Relaxed structures: monolayer SnS2 on In(001)

The learned potential PET-MAD placed the sheet on the contact. DFT then relaxed the sheet and the contact's outer planes.

The sheet on a slab of the contact (In32S14Sn7), relaxed in r2SCAN+rVV10:
53
Lattice="0 6.331 0 -12.7932 -3.1655 0 0 0 27.5468" pbc="T T F"
In -11.194 -1.583 7.011
In -7.996 -1.583 7.011
In -11.194 1.583 7.011
In -7.996 1.583 7.011
In -4.798 1.583 7.011
In -1.599 1.583 7.011
In -4.798 4.748 7.011
In -1.599 4.748 7.011
In -9.595 0 9.517
In -6.397 0 9.517
In -3.198 0 9.517
In 0 0 9.517
In -9.595 3.165 9.517
In -6.397 3.165 9.517
In -3.198 3.165 9.517
In 0 3.165 9.517
In -11.194 -1.583 12.081
In -7.996 -1.583 12.081
In -11.194 1.583 12.081
In -7.996 1.583 12.081
In -4.798 1.583 12.081
In -1.599 1.583 12.081
In -4.798 4.748 12.081
In -1.599 4.748 12.081
In -12.717 -0.186 14.744
In -6.346 -0.192 14.732
In -3.204 -0.173 14.705
In -9.665 2.948 14.75
In -6.432 2.982 14.736
In -3.172 3.008 14.739
In -0.054 6.132 14.724
In -9.509 -0.214 14.752
S -12.38 -0.856 17.505
S -8.731 -0.847 17.496
S -5.074 -0.843 17.479
S -10.55 2.321 17.493
S -6.898 2.309 17.498
S -3.241 2.304 17.501
S -1.411 5.491 17.48
Sn -10.542 -1.91 19.032
Sn -5.08 1.249 19.021
Sn -1.415 1.249 19.024
Sn -12.398 1.261 19.032
Sn -8.743 1.257 19.03
Sn -6.884 4.423 19.031
Sn -3.244 4.426 19.029
S -12.383 -2.95 20.486
S -10.562 0.204 20.486
S -6.905 0.212 20.482
S -3.249 0.217 20.482
S -8.725 3.37 20.487
S -5.072 3.356 20.485
S -1.422 3.357 20.486

The sheet on a slab of the contact (In40S14Sn7), relaxed in r2SCAN+rVV10:
61
Lattice="0 6.331 0 -12.7932 -3.1655 0 0 0 30.1097" pbc="T T F"
In -9.595 0 7.188
In -6.397 0 7.188
In -3.198 0 7.188
In 0 0 7.188
In -9.595 3.165 7.188
In -6.397 3.165 7.188
In -3.198 3.165 7.188
In 0 3.165 7.188
In -11.194 -1.583 9.661
In -7.996 -1.583 9.661
In -11.194 1.583 9.661
In -7.996 1.583 9.661
In -4.798 1.583 9.661
In -1.599 1.583 9.661
In -4.798 4.748 9.661
In -1.599 4.748 9.661
In -9.595 0 12.166
In -6.397 0 12.166
In -3.198 0 12.166
In 0 0 12.166
In -9.595 3.165 12.166
In -6.397 3.165 12.166
In -3.198 3.165 12.166
In 0 3.165 12.166
In -11.194 -1.583 14.72
In -7.996 -1.583 14.72
In -11.194 1.583 14.72
In -7.996 1.583 14.72
In -4.798 1.583 14.72
In -1.599 1.583 14.72
In -4.798 4.748 14.72
In -1.599 4.748 14.72
In -9.597 3.06 17.249
In -6.411 3.099 17.239
In -3.217 3.079 17.245
In -9.589 -0.126 17.317
In -6.377 -0.104 17.324
In -3.179 -0.12 17.324
In -12.783 3.045 17.291
In -0.011 3.054 17.277
S -11.931 -1.438 19.839
S -8.278 -1.438 19.84
S -10.108 1.723 19.844
S -6.452 1.723 19.844
S -2.793 1.726 19.841
S -4.624 4.893 19.839
S -0.969 4.892 19.841
Sn -10.099 -2.493 21.413
Sn -11.945 0.667 21.406
Sn -8.286 0.66 21.396
Sn -4.619 0.661 21.392
Sn -0.957 0.667 21.401
Sn -6.45 3.843 21.422
Sn -2.802 3.842 21.417
S -10.103 -0.383 22.863
S -6.451 -0.373 22.862
S -2.8 -0.377 22.861
S -11.94 2.773 22.862
S -8.282 2.761 22.86
S -4.622 2.76 22.859
S -0.965 2.77 22.862
